Relaxed surfaces of OBa (P63/mmc)

Miller indices refer to the conventional cell with roughly a = 3.9 Å, c = 6.5 Å. A slab's termination, or an adsorbate's site, needn't be the most stable one. Unless it was free, the lattice is the bulk crystal's, which may come from another functional.

A (11-22) slab (28 Ba and 28 O atoms), relaxed in r2SCAN:
56
Lattice="7.6231 0 0 0 13.118 0 0 0 27.303" pbc="T T F"
Ba 7.201 4.186 7.941
Ba 3.36 12.197 8.009
O 1.297 0.096 8.835
O 5.143 3.136 8.767
O 0.182 6.283 8.887
O 3.973 10.108 8.962
Ba 6.583 1.017 9.541
Ba 2.782 2.256 9.496
Ba 6.061 7.828 9.643
Ba 2.226 8.584 9.679
O 0.301 3.206 10.123
O 4.098 0.071 10.183
O 3.723 6.695 10.544
O 7.494 9.741 10.63
Ba 5.317 4.484 11.07
Ba 1.443 5.454 11.097
Ba 5.196 10.946 11.187
Ba 1.426 11.904 11.164
O 3.041 3.228 11.863
O 6.68 6.627 11.997
O 6.78 13.116 11.98
O 2.802 9.816 12.117
Ba 4.45 1.11 12.795
Ba 0.667 2.156 12.771
Ba 4.291 7.694 12.916
Ba 0.447 8.712 12.962
O 5.908 3.212 13.455
O 1.98 0 13.651
O 1.98 6.559 13.651
O 5.675 9.906 13.848
Ba 3.512 4.406 14.341
Ba 7.291 5.424 14.387
Ba 3.292 10.962 14.532
Ba 7.132 12.009 14.508
O 1.157 3.302 15.186
O 4.803 0.002 15.323
O 4.903 6.491 15.306
O 0.919 9.89 15.44
Ba 2.533 1.214 16.139
Ba 6.387 2.172 16.116
Ba 2.517 7.664 16.206
Ba 6.265 8.634 16.233
O 4.089 3.377 16.673
O 0.236 6.423 16.759
O 7.485 13.047 17.12
O 3.658 9.912 17.18
Ba 1.734 4.534 17.624
Ba 5.522 5.29 17.66
Ba 1.177 10.863 17.807
Ba 4.999 12.101 17.762
O 7.61 3.01 18.341
O 3.777 6.836 18.416
O 6.439 9.982 18.536
O 2.663 13.022 18.468
Ba 0.599 0.921 19.294
Ba 4.382 8.932 19.362

A (20-21) slab (28 Ba and 28 O atoms), relaxed in r2SCAN:
56
Lattice="7.5737 0 0 1.8934 13.6324 0 0 0 26.9412" pbc="T T F"
Ba 1.896 5.001 8.204
Ba 5.678 4.976 8.173
O 9.44 13.562 8.489
O 3.791 3.222 8.651
O 7.554 3.241 8.899
Ba 1.815 1.39 9.268
Ba 5.74 1.385 9.302
O 3.793 6.178 9.431
O 7.573 6.22 9.461
Ba 5.684 11.332 9.707
Ba 1.894 11.542 9.761
O 3.923 9.662 10.424
O 7.443 9.665 10.46
Ba 1.895 7.866 10.743
Ba 5.678 7.749 10.789
O 3.921 12.803 11.014
O 7.452 12.806 11.059
Ba 3.784 4.247 11.294
Ba 7.576 4.292 11.341
O 1.88 2.362 11.819
O 5.691 2.36 11.916
Ba 3.776 0.519 12.502
Ba 7.58 0.566 12.497
O 1.93 5.635 12.579
O 5.646 5.594 12.703
Ba 3.811 10.664 12.897
Ba 7.552 10.658 12.902
O 1.89 8.853 13.343
O 5.684 8.835 13.598
Ba 3.763 7.023 14.044
Ba 7.595 7.029 14.04
O 1.927 12.094 14.239
Ba 1.904 3.536 14.439
Ba 5.674 3.489 14.444
O 5.644 12.053 14.362
O 7.563 1.695 15.025
O 3.801 1.693 15.122
Ba 3.79 13.441 15.647
Ba 7.572 13.395 15.6
O 3.653 4.885 15.927
O 7.696 4.882 15.882
Ba 5.679 9.821 16.198
Ba 1.896 9.939 16.152
O 3.65 8.025 16.518
O 7.705 8.022 16.481
Ba 5.68 6.146 17.18
Ba 1.89 6.356 17.234
O 3.78 11.509 17.511
O 7.575 11.467 17.481
Ba 7.514 2.67 17.639
Ba 3.865 2.665 17.673
O 5.7 0.814 18.043
O 1.889 0.833 18.29
O 5.707 4.125 18.452
Ba 5.678 12.686 18.737
Ba 1.895 12.711 18.768

A (10-11) slab (20 Ba and 20 O atoms), relaxed in r2SCAN:
40
Lattice="7.5737 0 0 1.8934 7.3843 0 0 0 30.4917" pbc="T T F"
O 1.914 7.217 8.474
Ba 5.691 4.764 9.142
Ba 1.924 4.98 9.228
O 3.922 2.989 9.395
Ba 1.79 1.188 9.518
Ba 5.715 1.034 9.57
O 7.438 2.94 9.629
O 3.948 5.876 10.751
O 7.473 5.873 10.835
Ba 3.808 3.438 12.08
O 1.884 1.498 12.23
Ba 7.557 3.475 12.163
O 5.677 1.459 12.347
Ba 5.664 6.907 12.509
Ba 1.905 6.954 12.505
O 1.943 4.494 13.742
O 5.637 4.458 13.837
Ba 1.904 2.015 15.003
Ba 5.673 1.987 15.02
O 7.589 0.066 15.169
O 3.771 0.036 15.323
Ba 3.776 5.471 15.488
Ba 7.581 5.499 15.472
O 7.617 3.028 16.654
O 3.737 2.992 16.75
Ba 3.775 0.532 17.987
Ba 7.59 0.579 17.983
O 7.577 6.027 18.145
Ba 5.697 4.011 18.329
O 3.796 5.988 18.262
Ba 1.873 4.048 18.412
O 1.733 1.61 19.74
O 5.781 1.613 19.656
O 5.816 4.546 20.862
Ba 7.539 6.452 20.922
Ba 3.891 6.298 20.973
O 1.759 4.497 21.097
Ba 3.757 2.506 21.264
Ba 7.563 2.722 21.35
O 3.767 0.269 22.017

A (11-20) slab (14 Ba and 14 O atoms), relaxed in r2SCAN:
28
Lattice="6.559 0 0 0 6.616 0 0 0 27.1606" pbc="T T F"
Ba 5.11 1.654 7.871
Ba 1.449 4.962 7.871
O 3.28 0 8.226
O 3.28 3.308 8.226
O 0 0 9.553
O 0 3.308 9.553
Ba 2.06 1.654 9.821
Ba 4.499 4.962 9.821
Ba 5.398 1.654 11.673
Ba 1.161 4.962 11.673
O 3.28 0 11.766
O 3.28 3.308 11.766
O 0 0 13.58
Ba 2.17 1.654 13.58
O 0 3.308 13.58
Ba 4.389 4.962 13.58
O 3.28 0 15.394
O 3.28 3.308 15.394
Ba 5.398 1.654 15.488
Ba 1.161 4.962 15.488
Ba 2.06 1.654 17.34
Ba 4.499 4.962 17.34
O 0 0 17.607
O 0 3.308 17.607
O 3.28 0 18.934
O 3.28 3.308 18.934
Ba 5.11 1.654 19.289
Ba 1.449 4.962 19.289

A (21-30) slab (18 Ba and 18 O atoms), relaxed in r2SCAN with the first 12 atoms held:
36
Lattice="6.616 0 0 0 10.0191 0 0 0 26.5427" pbc="T T F"
Ba 4.962 0 11.619
O 0 7.872 12.032
O 3.308 7.872 12.032
Ba 1.654 5.725 12.445
Ba 4.962 3.578 12.858
O 0 1.431 13.271
O 3.308 1.431 13.271
Ba 1.654 9.303 13.685
Ba 4.962 7.156 14.098
O 0 5.01 14.511
O 3.308 5.01 14.511
Ba 1.654 2.863 14.924
Ba 4.962 9.039 8.007
Ba 1.654 5.448 8.635
O 0 7.278 8.635
O 3.308 7.278 8.635
Ba 4.962 2.737 9.123
O 3.462 0.773 9.549
O 6.462 0.773 9.549
Ba 1.654 8.817 9.945
Ba 4.962 6.383 10.441
O 0.013 4.233 10.591
O 3.295 4.233 10.591
Ba 1.654 2.181 11.052
Ba 4.962 0.682 15.49
O 3.321 8.649 15.951
O 6.603 8.649 15.951
Ba 1.654 6.499 16.101
Ba 4.962 4.064 16.597
O 0.154 2.089 16.993
O 3.154 2.089 16.993
Ba 1.654 0.125 17.419
O 0 5.604 17.908
O 3.308 5.604 17.908
Ba 4.962 7.433 17.907
Ba 1.654 3.843 18.535
